Relaxed surfaces of AsY3Zn2Al2Ge4 (R3m)

Miller indices refer to the conventional cell with roughly a = 4.2 Å, c = 52.7 Å. A slab's termination, or an adsorbate's site, needn't be the most stable one. Unless it was free, the lattice is the bulk crystal's, which may come from another functional.

A (0001) slab (2 Al, 1 As, 4 Ge, 3 Y and 2 Zn atoms), relaxed in r2SCAN with the first 5 atoms held:
12
Lattice="4.1316 0 0 -2.0658 3.5781 0 0 0 31.0441" pbc="T T F"
Y 0 2.385 13.309
Zn 0 0 15.337
Ge 2.066 1.193 15.432
Y 0 2.385 17.459
As 0 0 19.07
Zn 0 0 8.081
Ge 2.066 1.193 8.273
Al 2.066 1.193 10.784
Ge 0 0 11.726
Y 2.066 1.193 20.657
Ge 0 2.385 22.672
Al 0 0 23.094

A (0001) slab (2 Al, 1 As, 4 Ge, 3 Y and 2 Zn atoms), relaxed in r2SCAN with the first 5 atoms held:
12
Lattice="4.1316 0 0 -2.0658 3.5781 0 0 0 30.4125" pbc="T T F"
Zn 0 2.385 12.174
Ge 0 0 12.269
Y 2.066 1.193 14.296
As 0 2.385 15.906
Y 0 0 17.546
Al 0 0 7.832
Ge 0 2.385 8.247
Y 2.066 1.193 10.2
Ge 2.066 1.193 19.284
Al 0 2.385 20.267
Zn 2.066 1.193 21.986
Ge 0 2.385 22.896

A (01-15) slab (8 Al, 4 As, 16 Ge, 12 Y and 8 Zn atoms), relaxed in r2SCAN with the first 23 atoms held:
48
Lattice="4.1316 0 0 2.0658 18.5545 0 0 0 30.1291" pbc="T T F"
Ge 4.132 1.766 11.885
Ge 2.066 5.38 11.852
Y 4.132 10.455 12.314
Y 4.132 18.228 12.434
Al 2.066 7.708 12.642
Zn 4.132 4.329 12.754
As 2.066 16.293 13.037
Y 4.132 14.384 13.648
Ge 4.132 8.169 14.058
Ge 2.066 12.082 14.126
Al 4.132 1.833 14.426
Ge 4.132 4.23 15.24
Zn 4.132 11.609 15.225
Ge 2.066 0.616 15.273
Y 2.066 9.305 15.703
Y 2.066 17.078 15.822
Al 4.132 6.558 16.03
Zn 2.066 3.179 16.143
As 4.132 15.143 16.425
Y 2.066 13.234 17.036
Ge 2.066 7.019 17.446
Ge 4.132 10.932 17.514
Al 2.066 0.683 17.815
Ge 4.132 6.629 7.943
Ge 2.066 2.798 8.427
Al 4.132 4.207 8.465
Y 4.132 0.798 9.201
Zn 2.066 6.003 9.384
As 4.132 17.386 9.612
Al 4.132 8.22 9.815
Y 2.066 15.473 10.313
Ge 2.066 9.388 10.633
Ge 4.132 13.415 10.745
Al 2.066 2.982 10.992
Zn 2.066 12.635 11.638
Ge 2.066 3.156 18.64
Zn 2.066 10.287 18.613
Ge 2.066 18.003 18.762
Zn 4.132 1.944 19.115
Y 4.132 8.131 19.132
Y 4.132 15.939 19.129
Al 2.066 5.47 19.537
As 2.066 13.998 19.868
Y 4.132 12.058 20.265
Ge 4.132 5.886 20.988
Ge 2.066 9.89 21.034
Zn 4.132 9.182 22.211
Y 2.066 7.175 22.353

A (0 1 -1 11) slab (16 Al, 8 As, 32 Ge, 24 Y and 16 Zn atoms), relaxed in r2SCAN with the first 42 atoms held:
96
Lattice="8.2632 0 0 2.0658 21.9278 0 0 0 26.7679" pbc="T T F"
Al 4.132 6.158 11.336
Al 8.263 6.158 11.336
Ge 4.132 18.139 11.35
Ge 8.263 18.139 11.35
Al 2.066 12.297 11.454
Al 6.197 12.297 11.454
As 2.066 0.552 11.615
As 6.197 0.552 11.615
Y 4.132 2.579 11.64
Y 8.263 2.579 11.64
Y 2.066 20.476 11.607
Y 6.197 20.476 11.607
Ge 2.066 4.739 11.765
Ge 6.197 4.739 11.765
Y 4.132 15.01 11.992
Y 8.263 15.01 11.992
Zn 2.066 17.349 12.249
Zn 6.197 17.349 12.249
Ge 4.132 8.187 12.85
Ge 8.263 8.187 12.85
Ge 4.132 12.298 12.943
Ge 8.263 12.298 12.943
Zn 2.066 6.908 13.384
Zn 6.197 6.908 13.384
Al 2.066 4.018 14.203
Al 6.197 4.018 14.203
Ge 2.066 15.998 14.217
Ge 6.197 15.998 14.217
Al 4.132 10.156 14.321
Al 8.263 10.156 14.321
Y 2.066 0.439 14.507
Y 6.197 0.439 14.507
Y 4.132 18.335 14.474
Y 8.263 18.335 14.474
As 2.066 20.339 14.482
As 6.197 20.339 14.482
Ge 4.132 2.599 14.632
Ge 8.263 2.599 14.632
Y 2.066 12.869 14.858
Y 6.197 12.869 14.858
Zn 4.132 15.208 15.116
Zn 8.263 15.208 15.116
Al 8.262 14.784 8.541
Ge 2.068 20.384 8.464
Ge 6.195 20.384 8.467
As 4.13 2.681 8.701
As 8.265 2.684 8.706
Zn 8.264 12.187 8.743
Y 2.065 0.655 8.768
Y 6.199 0.653 8.765
Ge 8.264 6.831 8.82
Al 4.132 15.111 8.76
Y 2.071 4.715 8.928
Y 6.193 4.711 8.924
Ge 4.129 6.871 8.859
Y 2.017 17.243 9.143
Y 6.246 17.244 9.144
Al 2.05 8.191 9.319
Al 6.213 8.188 9.311
Zn 4.131 19.558 9.335
Zn 8.264 19.556 9.319
Ge 1.994 10.664 9.524
Ge 6.261 10.656 9.535
Ge 2.064 14.477 10.063
Ge 6.199 14.476 10.064
Zn 8.26 9.554 10.799
Zn 4.12 9.878 10.912
Ge 2.064 6.048 15.789
Ge 6.186 5.972 15.772
Ge 2.066 10.185 15.782
Ge 6.197 10.152 15.795
Zn 4.191 4.515 16.309
Zn 8.192 4.517 16.306
Al 4.173 1.675 16.984
Al 8.229 1.684 16.988
Al 6.197 8.016 17.231
Ge 4.13 13.879 17.205
Ge 8.264 13.884 17.213
Y 2.07 16.195 17.239
Y 6.195 16.191 17.238
Al 2.064 8.138 17.28
Y 2.045 20.262 17.305
Y 6.221 20.26 17.306
As 4.133 18.179 17.414
As 8.264 18.168 17.407
Ge 2.069 0.429 17.562
Ge 6.201 0.418 17.607
Y 4.131 10.67 17.728
Y 8.262 10.676 17.725
Zn 2.072 3.205 17.852
Zn 2.066 12.776 18.032
Zn 6.196 12.774 18.019
Ge 3.318 5.748 18.259
Ge 0.791 5.766 18.25
Ge 4.166 8.002 18.835
Ge 8.223 8.013 18.84

A (01-18) slab (16 Al, 8 As, 32 Ge, 24 Y and 16 Zn atoms), relaxed in r2SCAN with the first 38 atoms held:
96
Lattice="8.2632 0 0 0 19.9936 0 0 0 27.8773" pbc="T T F"
Ge 0 13.949 12.043
Ge 4.132 13.949 12.043
Ge 2.066 1.605 12.125
Ge 6.197 1.605 12.125
Y 2.066 11.793 12.229
Y 6.197 11.793 12.229
As 0 9.784 12.495
As 4.132 9.784 12.495
Ge 2.066 17.516 12.623
Ge 6.197 17.516 12.623
Y 2.066 7.799 12.775
Y 6.197 7.799 12.775
Ge 0 5.449 12.856
Ge 4.132 5.449 12.856
Zn 0 16.327 13.334
Zn 4.132 16.327 13.334
Al 2.066 19.676 13.796
Al 6.197 19.676 13.796
Y 0 2.445 13.939
Y 4.132 2.445 13.939
Zn 2.066 4.797 13.859
Zn 6.197 4.797 13.859
Al 0 13.584 14.559
Al 4.132 13.584 14.559
Ge 2.066 12.241 15.187
Ge 6.197 12.241 15.187
Ge 0 19.891 15.27
Ge 4.132 19.891 15.27
Y 0 10.086 15.374
Y 4.132 10.086 15.374
As 2.066 8.076 15.64
As 6.197 8.076 15.64
Ge 0 15.809 15.767
Ge 4.132 15.809 15.767
Y 0 6.092 15.919
Y 4.132 6.092 15.919
Ge 2.066 3.742 16
Ge 6.197 3.742 16
Y 0 5.943 7.947
Ge 4.132 3.581 8.746
Ge 2.043 15.594 8.782
Ge 6.221 15.594 8.782
Ge 0 19.524 8.894
Ge 0 3.463 8.965
Al 4.132 16.899 9.086
Al 0 17.043 9.066
Y 0 13.5 9.235
Y 4.132 13.492 9.244
As 2.078 11.466 9.295
As 6.185 11.466 9.295
Ge 2.008 7.312 9.562
Ge 6.255 7.312 9.562
Zn 4.132 6.065 9.677
Y 0 9.526 9.684
Y 4.132 9.467 9.693
Ge 4.132 19.175 10.051
Zn 1.727 18.789 10.521
Zn 6.536 18.789 10.521
Al 0 1.473 10.552
Al 4.132 1.664 10.558
Zn 0 6.464 10.71
Y 2.099 4.199 10.836
Y 6.164 4.199 10.836
Al 2.066 15.3 11.342
Al 6.198 15.3 11.342
Zn 2.003 14.44 16.591
Zn 6.26 14.44 16.591
Al 0 17.996 16.921
Y 2.058 0.755 17.014
Y 6.205 0.755 17.014
Zn 0 2.967 17.009
Al 4.132 18.06 16.955
Zn 4.132 2.94 17.057
Al 2.078 11.691 17.693
Al 6.185 11.691 17.693
Y 2.061 8.279 18.434
Y 6.203 8.279 18.434
Ge 4.132 10.307 18.384
Ge 0 10.35 18.412
Al 2.846 16.024 18.507
Al 5.417 16.024 18.507
Ge 1.897 18.309 18.489
Ge 6.366 18.309 18.489
As 0 6.266 18.842
As 4.132 6.248 18.867
Y 2.055 4.284 18.958
Y 6.208 4.284 18.958
Zn 0 12.695 19.197
Ge 4.132 1.875 19.319
Ge 0 2.124 19.316
Zn 4.132 12.621 19.263
Ge 2.06 13.846 19.274
Ge 6.204 13.846 19.274
Zn 1.907 0.773 19.962
Zn 6.356 0.773 19.962
Y 4.132 18.859 19.994
